Relaxed structures from a DFT study of interstitial H near the interface of amorphous HfO2 on amorphous Al2O3

They can include metastable forms and reference structures, such as a clean host or a free molecule. Learned potentials proposed many of the starting structures, and made any amorphous part.

A periodic cell (Al52HHf40O158, charge -1), relaxed in r2SCAN:
251
Lattice="11 0 0 0 11 0 0 0 23.3476" pbc="T T T"
Al 1.528 1.972 -0.001
O 6.634 2.706 0
Al 7.727 5.668 0.01
Al 3.278 7.297 0.022
O 0.761 4.596 0.114
Hf 10.921 6.698 0.208
O 2.486 0.566 0.437
Hf 4.718 2.257 0.444
O 9.719 3.025 0.516
O 3.7 5.607 0.556
Hf 1.508 9.815 0.578
O 6.968 7.131 0.689
Hf 8.167 1.871 0.927
Hf 4.86 9.931 0.963
O 1.7 7.783 1.118
O 9.955 8.225 1.107
Hf 7.667 8.963 1.26
O 4.422 7.842 1.368
O 7.498 4.889 1.602
O 8.311 10.976 1.571
O 1.121 2.149 1.748
O 5.045 3.802 1.931
O 10.165 5.703 1.946
Hf 5.356 5.901 1.852
O 4.562 1.175 2.071
Hf 0.104 3.909 2.168
O 3.175 9.967 2.309
O 0.668 10.171 2.391
O 6.072 9.779 2.588
Hf 2.466 0.865 2.78
O 7.215 1.916 2.761
O 1.633 4.596 3.091
Hf 2.93 8.065 3.075
Hf 10.603 8.547 3.074
Hf 8.451 5.34 3.296
O 8.467 9.145 3.301
O 3.947 6.34 3.383
O 9.6 3.572 3.525
O 6.678 6.548 3.477
Hf 5.381 2.715 3.648
Hf 7.389 10.982 3.57
O 1.163 7.422 3.687
O 9.468 7.013 4.146
O 3.588 1.896 4.166
O 7.121 4.062 4.373
O 9.083 0.689 4.532
O 1.387 0.941 4.481
O 4.571 4.267 4.643
Hf 2.687 5.176 4.653
Hf 7.576 7.973 4.814
O 3.381 8.806 4.835
Hf 8.472 2.612 5.034
O 10.773 9.249 4.985
O 6.517 1.598 5.152
O 6.817 9.894 5.383
Hf 10.855 0.17 5.462
O 1.973 3.527 5.578
Hf 5.765 5.601 5.64
O 7.783 6.098 5.789
O 5.78 7.637 5.785
O 10.061 5.05 6.037
O 1.361 6.058 6.025
Hf 10.573 7.203 6.018
O 4.261 0.302 6.095
Hf 2.698 1.658 6.134
Hf 4.711 9.32 6.143
O 10.377 2.188 6.214
O 8.779 8.447 6.34
O 3.847 5.961 6.45
O 1.474 0.047 6.851
O 8.115 3.185 6.915
O 4.388 2.851 7.023
Hf 0.625 4.117 6.966
Hf 5.71 1.28 7.198
O 0.964 8.238 7.277
Hf 7.906 9.868 7.405
O 9.914 10.671 7.355
O 7.751 0.854 7.54
O 6.29 5.037 7.522
Hf 8.467 5.117 7.474
Hf 2.545 6.949 7.677
O 1.629 2.45 7.837
O 3.712 8.702 7.847
O 5.857 10.186 7.845
O 9.783 6.777 7.869
Hf 9.452 1.81 8.069
Hf 0.641 9.953 8.331
O 10.084 3.833 8.418
O 1.525 5.307 8.38
Hf 4.914 4.054 8.645
O 3.857 0.829 8.694
O 6.026 2.366 8.956
O 8.323 9.171 9.235
O 4.116 5.917 9.292
O 10.996 0.826 9.356
Hf 4.28 9.963 9.445
O 8.35 5.489 9.525
Hf 2.197 1.678 9.615
O 3.2 3.524 9.691
O 2.11 10.339 9.738
Hf 9.432 7.335 9.798
O 2.202 7.306 9.919
O 10.972 8.7 9.881
O 8.88 2.192 9.978
O 5.768 8.452 10.025
Hf 2.168 5.219 10.277
O 0.786 3.761 10.545
Hf 9.572 4.066 10.501
O 5.808 10.936 10.518
O 5.596 3.998 10.794
Hf 5.558 1.895 10.884
Hf 4.516 7.141 10.87
O 10.525 6.043 10.978
Hf 7.263 9.58 10.989
O 3.61 8.949 11.244
Hf 10.177 0.852 11.271
O 3.677 1.511 11.266
Hf 1.498 8.886 11.325
O 8.386 7.86 11.458
O 1.253 1.433 11.598
O 8.241 0.262 11.723
O 8.228 4.421 12.029
Al 6.501 4.759 12.046
O 3.194 5.933 12.001
O 6.13 6.497 12.015
O 10.142 2.7 12.113
O 10.953 10.101 12.077
Al 0.849 3.166 12.221
Al 2.707 1.191 12.736
O 6.442 2.05 12.695
Al 10.725 6.263 12.741
O 1.095 7.439 12.816
Al 7.487 7.327 12.94
O 6.849 9.079 12.958
O 0.622 4.766 13.085
O 2.099 10.43 13.199
Al 8.091 1.291 13.3
O 2.212 2.892 13.364
O 9.049 6.312 13.543
Al 2.707 6.586 13.611
O 4.212 0.621 13.66
O 9.793 0.698 13.668
O 6.562 4.576 13.834
Al 0.307 10.634 13.844
Al 8.35 4.504 13.943
O 3.512 8.165 13.991
Al 5.606 1.505 14.195
Al 3.545 9.985 14.247
O 8.594 2.769 14.281
O 7.004 0.43 14.508
O 4.348 5.838 14.487
Al 6.815 9.663 14.634
Al 1.498 4.052 14.666
O 6.73 7.281 14.715
O 0.835 1.155 14.882
Al 10.182 2.068 14.9
Al 4.873 7.504 15.009
Al 5.372 4.583 15.112
O 1.92 5.803 15.055
O 10.79 9.585 15.176
O 10.802 3.759 15.307
O 5.158 9.467 15.275
O 5.214 2.783 15.366
O 8.201 9.128 15.605
O 8.391 5.143 15.784
O 3.02 10.743 15.771
Al 8.174 7.247 15.872
Al 2.165 1.294 16.034
O 2.373 3.154 15.982
O 9.952 7.021 16.175
O 9.607 1.162 16.316
Al 9.301 10.362 16.326
Al 10.199 5.108 16.404
Al 0.026 8.4 16.462
O 4.3 7.337 16.679
Al 2.223 6.196 16.793
O 5.847 4.816 16.872
Al 4.338 10.263 16.977
Al 5.48 2.375 17.14
O 1.595 7.869 17.119
O 5.252 0.709 17.233
Al 7.634 4.546 17.321
O 0.68 5.426 17.312
O 7.233 2.754 17.394
O 7.327 7.113 17.472
Al 8.504 1.566 17.602
O 10.349 9.661 17.603
O 8.015 10.885 17.624
O 2.455 1.512 17.744
Al 2.52 3.346 17.776
Al 5.598 7.596 17.813
O 9.549 4.208 17.887
O 3.172 5.142 17.87
O 5.539 9.318 18.036
O 2.953 10.057 18.189
O 4.38 3.131 18.397
Al 4.886 4.936 18.437
Al 2.108 8.64 18.63
Al 6.923 10.142 18.747
O 1.136 3.491 18.933
Al 0.106 4.976 18.982
O 7.606 5.003 19.063
O 9.171 1.892 19.187
O 5.313 6.537 19.163
O 9.718 6.664 19.241
Al 7.97 6.852 19.24
Al 10.69 10.347 19.216
Al 2.684 0.505 19.252
O 7.699 8.745 19.538
O 0.847 0.6 19.571
Al 8.813 3.71 19.595
O 0.646 8.912 19.61
O 1.123 6.197 19.872
O 3.05 7.942 19.906
O 6.767 0.373 20.084
Al 0.973 2.282 20.218
Al 10.919 7.422 20.205
O 2.728 2.013 20.298
O 5.354 4.393 20.255
Al 3.953 3.228 20.435
O 10.256 4.178 20.531
O 9.498 10.559 20.495
O 3.783 10.686 20.506
Al 8.361 1.094 20.623
Al 2.667 6.369 20.747
O 7.91 2.913 20.936
Al 5.68 6.04 20.998
O 7.257 6.877 20.992
O 2.978 4.616 21.112
Al 3.964 8.926 21.108
Al 5.314 0.293 21.224
Al 7.198 8.613 21.25
O 5.077 2.221 21.407
O 5.652 9.371 21.383
Al 6.422 3.421 21.646
O 4.311 6.992 21.694
O 10.519 7.925 21.831
O 0.502 2.432 21.95
Al 9.893 9.61 21.997
O 8.304 0.852 22.416
Al 10.36 3.904 22.373
O 6.356 5.028 22.409
O 1.879 6.535 22.37
O 8.239 9.252 22.522
H 8.059 10.922 22.62
O 9.382 5.49 22.727
O 3.229 9.073 22.774
O 0.117 10.491 22.793
Al 2.51 4.761 22.891
O 5.275 0.39 23.007
O 2.949 3.056 23.215

A periodic cell (Al52HHf40O158, charge +1), relaxed in r2SCAN:
251
Lattice="11 0 0 0 11 0 0 0 23.3476" pbc="T T T"
Al 3.267 7.317 0.01
O 0.778 4.61 0.11
Hf 10.945 6.646 0.175
O 2.421 0.47 0.42
Hf 4.818 2.323 0.451
O 9.765 3.112 0.597
O 3.694 5.639 0.581
O 6.991 7.251 0.64
Hf 1.31 9.803 0.584
Hf 8.247 1.89 0.892
Hf 4.548 10.062 0.974
O 1.612 7.798 1.136
O 9.903 8.219 1.088
Hf 7.967 8.985 1.11
O 4.387 7.927 1.354
O 8.494 0.001 1.481
O 7.503 4.998 1.586
O 1.126 2.158 1.723
Hf 5.364 5.926 1.843
O 5.106 3.808 1.922
O 6.247 9.83 1.946
O 4.461 1.14 2.004
O 10.229 5.766 1.979
Hf 0.094 3.93 2.188
O 3.081 9.992 2.351
O 0.56 10.108 2.398
O 7.106 1.851 2.63
Hf 2.398 0.927 2.805
O 1.671 4.545 3.08
Hf 2.9 8.025 3.057
Hf 10.621 8.388 3.098
O 8.432 9.081 3.179
Hf 8.409 5.319 3.34
O 3.932 6.337 3.344
Hf 7.395 10.963 3.436
O 9.579 3.568 3.536
O 6.615 6.525 3.479
Hf 5.372 2.732 3.683
O 1.188 7.299 3.705
O 3.559 1.922 4.147
O 9.418 6.995 4.168
O 7.114 4.012 4.348
O 9.022 0.617 4.463
O 1.333 0.942 4.484
O 4.556 4.294 4.633
Hf 2.65 5.199 4.659
Hf 7.479 7.975 4.755
O 3.314 8.786 4.798
O 6.447 9.82 4.846
O 10.757 9.172 4.963
O 6.512 1.581 5.114
Hf 8.455 2.56 5.062
Hf 10.819 0.114 5.466
O 1.95 3.543 5.589
Hf 5.725 5.608 5.694
O 7.75 6.083 5.764
O 5.764 7.633 5.863
O 1.322 6.073 6.048
O 4.227 0.32 6.073
O 10.047 5.085 6.1
Hf 10.527 7.206 6.072
Hf 4.668 9.335 6.062
Hf 2.669 1.666 6.155
O 10.314 2.118 6.177
O 8.619 8.588 6.251
O 3.809 5.972 6.45
O 1.444 0.028 6.827
O 8.095 3.19 6.912
O 4.384 2.854 7.016
Hf 0.628 4.142 7.002
Hf 5.693 1.272 7.193
O 0.923 8.23 7.3
O 9.923 10.64 7.378
O 7.759 0.835 7.482
Hf 8.435 5.124 7.493
O 6.277 5.042 7.553
Hf 7.937 9.847 7.573
Hf 2.53 6.971 7.7
O 5.893 10.154 7.718
O 1.602 2.441 7.836
O 3.687 8.724 7.825
O 9.63 6.904 7.861
Hf 9.452 1.801 8.081
O 10.07 3.816 8.414
O 1.492 5.329 8.404
Hf 0.654 9.952 8.365
O 3.853 0.805 8.649
Hf 4.909 4.033 8.677
O 6.026 2.341 8.949
O 4.117 5.902 9.3
O 10.995 0.819 9.363
O 8.398 9.242 9.359
Hf 4.274 9.943 9.426
O 8.376 5.479 9.541
Hf 2.204 1.67 9.626
O 3.186 3.52 9.684
O 2.125 10.348 9.751
O 2.222 7.31 9.918
Hf 9.444 7.324 9.863
O 10.998 8.68 9.902
O 8.864 2.172 9.982
O 5.787 8.446 10
Hf 2.17 5.222 10.298
O 5.84 10.929 10.437
O 0.79 3.751 10.547
Hf 9.577 4.042 10.52
O 5.605 3.97 10.795
Hf 5.602 1.87 10.895
Hf 4.535 7.134 10.867
O 10.541 6.027 10.999
Hf 7.242 9.581 11.058
O 3.709 1.492 11.243
O 3.635 8.952 11.232
Hf 10.179 0.832 11.291
Hf 1.519 8.88 11.353
O 8.38 7.849 11.488
O 1.276 1.421 11.592
O 8.232 0.257 11.754
O 8.229 4.401 12.038
O 3.206 5.935 11.998
O 6.135 6.475 12.018
O 10.158 2.685 12.114
Al 6.499 4.734 12.06
O 10.971 10.096 12.083
Al 0.868 3.149 12.224
Al 2.738 1.177 12.726
O 6.461 2.042 12.712
Al 10.74 6.247 12.767
O 1.108 7.429 12.822
Al 7.483 7.299 12.965
O 6.825 9.06 12.989
O 0.649 4.752 13.087
O 2.119 10.419 13.208
Al 8.107 1.285 13.329
O 2.236 2.874 13.365
O 4.249 0.593 13.63
O 9.056 6.291 13.554
Al 2.725 6.575 13.618
O 9.816 0.696 13.664
O 6.56 4.544 13.849
Al 0.329 10.632 13.852
Al 8.352 4.489 13.959
O 3.534 8.156 13.993
Al 5.619 1.491 14.201
O 8.612 2.759 14.295
Al 3.57 9.979 14.258
O 7.016 0.419 14.532
O 4.352 5.811 14.484
Al 1.516 4.051 14.669
O 6.732 7.253 14.724
Al 6.815 9.654 14.664
O 0.853 1.15 14.891
Al 10.206 2.065 14.905
Al 4.879 7.476 15.015
Al 5.36 4.546 15.122
O 1.929 5.804 15.06
O 10.799 9.567 15.158
O 10.821 3.755 15.314
O 5.164 9.456 15.31
O 5.218 2.734 15.406
O 8.207 9.109 15.611
O 8.401 5.13 15.791
O 3.076 10.791 15.774
Al 8.182 7.229 15.874
Al 2.18 1.313 16.039
O 2.394 3.166 15.989
O 9.962 7.006 16.175
O 9.624 1.144 16.306
Al 9.309 10.348 16.314
Al 10.22 5.109 16.407
Al 0.042 8.383 16.441
O 4.284 7.288 16.681
Al 2.259 6.2 16.796
O 5.836 4.793 16.879
Al 4.341 10.279 17.004
O 1.607 7.867 17.118
Al 5.501 2.356 17.187
Al 7.623 4.557 17.317
O 0.704 5.425 17.32
O 5.306 0.682 17.39
O 7.258 2.755 17.412
O 7.312 7.091 17.459
Al 8.53 1.56 17.59
O 10.366 9.646 17.576
O 8.024 10.884 17.625
O 2.467 1.524 17.754
Al 2.523 3.357 17.784
Al 5.587 7.581 17.808
O 9.574 4.227 17.908
O 3.176 5.14 17.905
O 5.499 9.293 18.044
O 2.938 10.066 18.195
O 4.387 3.126 18.434
Al 4.892 4.933 18.45
Al 2.107 8.641 18.626
Al 6.868 10.182 18.709
O 1.148 3.487 18.953
Al 0.109 4.956 18.974
O 7.597 5.013 19.056
O 9.231 1.881 19.163
O 5.315 6.542 19.18
Al 7.94 6.851 19.23
Al 10.707 10.349 19.163
Al 2.686 0.512 19.257
O 9.686 6.688 19.261
O 7.604 8.738 19.501
O 0.851 0.593 19.587
Al 8.807 3.703 19.563
O 0.644 8.912 19.608
O 1.096 6.176 19.899
O 3.033 7.939 19.919
O 6.786 0.328 20.162
Al 0.963 2.277 20.227
Al 10.912 7.422 20.191
O 2.72 2.001 20.332
O 5.336 4.409 20.277
Al 3.938 3.226 20.436
O 9.475 10.518 20.399
O 3.8 10.681 20.511
Al 8.394 1.102 20.579
O 10.239 4.133 20.552
Al 2.646 6.361 20.747
O 7.799 2.885 20.783
Al 5.656 6.059 21.008
O 7.247 6.883 21.026
O 2.972 4.615 21.142
Al 3.931 8.933 21.123
Al 7.14 8.631 21.195
Al 5.311 0.299 21.251
O 5.053 2.238 21.448
O 5.608 9.356 21.525
Al 6.406 3.451 21.587
O 4.288 7.009 21.717
O 10.539 7.934 21.837
Al 9.839 9.584 21.866
O 0.533 2.423 21.985
O 8.856 1.137 22.331
Al 10.376 3.886 22.38
O 6.322 5.034 22.437
O 1.873 6.546 22.387
O 8.205 9.284 22.437
H 9.745 0.756 22.515
O 9.386 5.496 22.729
O 3.144 9.098 22.792
O 10.936 10.532 22.789
Al 2.534 4.758 22.911
O 5.285 0.399 23.035
O 6.745 2.663 23.248
Al 1.597 1.971 23.342
O 3.007 3.051 23.262
Al 7.714 5.741 23.31

A periodic cell (Al52HHf40O158, charge +1), relaxed in r2SCAN:
251
Lattice="11 0 0 0 11 0 0 0 23.3476" pbc="T T T"
Al 3.287 7.311 0.008
O 0.768 4.612 0.102
Hf 10.955 6.654 0.178
O 2.467 0.484 0.443
Hf 4.777 2.32 0.46
O 9.723 3.072 0.512
O 3.704 5.626 0.564
O 7.035 7.268 0.635
Hf 1.367 9.799 0.603
Hf 8.203 1.878 0.875
Hf 4.577 10.061 0.982
O 1.646 7.785 1.134
O 9.933 8.22 1.115
Hf 8 8.963 1.153
O 4.408 7.912 1.36
O 8.49 10.994 1.497
O 7.488 5.006 1.604
O 1.098 2.134 1.709
O 5.064 3.812 1.949
Hf 5.357 5.905 1.852
O 4.484 1.141 2.034
O 10.212 5.747 1.967
O 6.265 9.816 1.96
Hf 0.08 3.912 2.165
O 3.115 9.989 2.36
O 0.607 10.1 2.427
O 7.118 1.853 2.643
Hf 2.396 0.921 2.807
O 1.636 4.522 3.088
Hf 2.915 8.02 3.056
Hf 10.644 8.398 3.123
O 8.447 9.079 3.201
O 3.925 6.318 3.341
Hf 8.412 5.318 3.352
Hf 7.397 10.967 3.448
O 9.569 3.557 3.521
O 6.612 6.529 3.486
Hf 5.364 2.725 3.687
O 1.201 7.286 3.699
O 3.549 1.921 4.155
O 9.429 6.992 4.174
O 7.109 4.012 4.356
O 9.024 0.612 4.475
O 1.33 0.943 4.488
O 4.546 4.286 4.645
Hf 2.636 5.193 4.656
Hf 7.48 7.97 4.766
O 3.318 8.773 4.803
O 6.45 9.815 4.856
O 10.768 9.171 4.984
O 6.513 1.573 5.118
Hf 8.451 2.559 5.061
Hf 10.82 0.118 5.475
O 1.947 3.542 5.595
Hf 5.72 5.603 5.693
O 7.751 6.078 5.764
O 5.767 7.629 5.877
O 1.314 6.07 6.048
O 4.228 0.317 6.075
O 10.04 5.077 6.104
Hf 10.52 7.2 6.083
Hf 4.669 9.332 6.067
Hf 2.669 1.665 6.159
O 10.312 2.119 6.184
O 8.623 8.583 6.259
O 3.801 5.974 6.443
O 1.445 0.028 6.833
O 8.091 3.184 6.914
O 4.383 2.852 7.022
Hf 0.624 4.138 7.006
Hf 5.692 1.27 7.199
O 0.919 8.226 7.309
O 9.922 10.642 7.385
O 7.756 0.833 7.494
Hf 8.43 5.117 7.499
O 6.273 5.039 7.553
Hf 7.936 9.846 7.576
Hf 2.528 6.97 7.7
O 5.891 10.152 7.723
O 1.601 2.441 7.841
O 3.685 8.723 7.829
O 9.626 6.896 7.868
Hf 9.448 1.8 8.087
O 10.066 3.815 8.419
O 1.493 5.327 8.404
Hf 0.653 9.951 8.37
O 3.853 0.804 8.65
Hf 4.907 4.032 8.681
O 6.026 2.341 8.954
O 4.117 5.904 9.299
O 10.995 0.82 9.369
O 8.398 9.242 9.362
Hf 4.276 9.943 9.428
O 8.372 5.477 9.547
Hf 2.206 1.67 9.628
O 3.184 3.522 9.688
O 2.125 10.348 9.754
O 2.217 7.31 9.918
Hf 9.443 7.324 9.867
O 10.995 8.683 9.909
O 8.865 2.174 9.99
O 5.791 8.447 10.003
Hf 2.168 5.225 10.3
O 5.842 10.931 10.441
O 0.787 3.756 10.549
Hf 9.576 4.043 10.525
O 5.606 3.972 10.8
Hf 5.606 1.872 10.901
Hf 4.54 7.133 10.867
O 10.54 6.031 11.002
Hf 7.245 9.585 11.062
O 3.713 1.494 11.244
O 3.636 8.95 11.231
Hf 10.182 0.835 11.296
Hf 1.52 8.883 11.354
O 8.38 7.853 11.491
O 1.279 1.427 11.595
O 8.236 0.26 11.762
O 8.233 4.405 12.046
O 3.208 5.939 11.997
O 6.138 6.476 12.023
O 10.162 2.688 12.122
Al 6.502 4.735 12.067
O 10.975 10.1 12.09
Al 0.872 3.156 12.227
Al 2.741 1.185 12.728
O 6.467 2.05 12.717
Al 10.742 6.254 12.769
O 1.11 7.435 12.823
Al 7.485 7.303 12.968
O 6.825 9.065 12.991
O 0.655 4.761 13.086
O 2.125 10.424 13.208
Al 8.113 1.291 13.336
O 2.244 2.885 13.362
O 4.254 0.601 13.631
O 9.06 6.299 13.557
Al 2.727 6.582 13.614
O 9.819 0.699 13.676
O 6.565 4.546 13.856
Al 0.336 10.638 13.857
Al 8.357 4.496 13.966
O 3.539 8.162 13.986
Al 5.623 1.498 14.203
O 8.618 2.765 14.303
Al 3.576 9.984 14.255
O 7.018 0.426 14.537
O 4.359 5.814 14.478
Al 1.524 4.065 14.669
O 6.737 7.261 14.727
Al 6.82 9.659 14.665
O 0.866 1.161 14.885
Al 10.218 2.076 14.906
Al 4.882 7.48 15.007
Al 5.365 4.552 15.129
O 1.939 5.817 15.061
O 10.811 9.581 15.172
O 10.83 3.768 15.313
O 5.167 9.457 15.307
O 5.218 2.737 15.415
O 8.218 9.119 15.607
O 8.411 5.144 15.791
O 3.082 10.797 15.772
Al 8.192 7.239 15.873
Al 2.191 1.324 16.036
O 2.402 3.175 15.985
O 9.97 7.019 16.18
O 9.653 1.162 16.318
Al 9.32 10.363 16.314
Al 10.234 5.124 16.409
Al 0.047 8.396 16.458
O 4.269 7.288 16.671
Al 2.287 6.222 16.796
O 5.848 4.819 16.877
Al 4.338 10.276 17
O 1.61 7.881 17.137
Al 5.509 2.344 17.189
Al 7.635 4.568 17.315
O 0.726 5.437 17.314
O 5.33 0.665 17.396
O 7.257 2.77 17.395
O 7.314 7.11 17.457
Al 8.535 1.585 17.579
O 10.365 9.66 17.589
O 8.029 10.908 17.602
O 2.505 1.536 17.748
Al 2.542 3.369 17.778
Al 5.579 7.575 17.795
O 9.588 4.248 17.906
O 3.196 5.141 17.901
O 5.491 9.283 18.032
O 2.942 10.076 18.197
O 4.415 3.131 18.437
Al 4.911 4.934 18.452
Al 2.105 8.658 18.645
Al 6.841 10.221 18.665
O 1.169 3.497 18.946
Al 0.139 4.972 18.968
O 7.608 5.03 19.054
O 9.185 1.925 19.168
O 5.309 6.547 19.175
Al 7.957 6.89 19.214
Al 10.705 10.378 19.17
Al 2.706 0.522 19.255
O 9.697 6.729 19.25
O 7.628 8.802 19.482
O 0.867 0.616 19.562
Al 8.827 3.746 19.578
O 0.643 8.944 19.631
O 1.115 6.208 19.887
O 3.044 7.963 19.93
O 6.748 0.382 20.088
Al 0.992 2.287 20.22
Al 10.919 7.442 20.201
O 2.747 2.01 20.331
O 5.37 4.416 20.286
Al 3.969 3.236 20.437
O 9.496 10.596 20.433
O 10.272 4.191 20.532
O 3.817 10.69 20.516
Al 8.344 1.135 20.569
Al 2.665 6.377 20.743
O 7.905 2.95 20.906
Al 5.684 6.081 20.998
O 7.263 6.926 20.985
O 2.991 4.626 21.129
Al 3.967 8.945 21.13
Al 5.325 0.326 21.249
Al 7.182 8.667 21.177
O 5.088 2.252 21.45
O 5.65 9.387 21.527
Al 6.433 3.48 21.634
O 4.312 7.028 21.714
O 10.548 7.96 21.849
Al 9.921 9.65 21.883
O 0.522 2.434 21.955
O 8.293 0.906 22.363
Al 10.373 3.903 22.351
O 6.354 5.09 22.428
O 1.885 6.546 22.381
O 8.254 9.324 22.449
H 8.134 10.96 22.549
O 9.395 5.515 22.725
O 3.183 9.103 22.802
O 0.028 10.546 22.814
Al 2.528 4.754 22.897
O 5.294 0.413 23.044
O 2.97 3.043 23.246
Al 1.561 1.937 23.324
O 6.677 2.773 23.334
Al 7.736 5.745 23.337
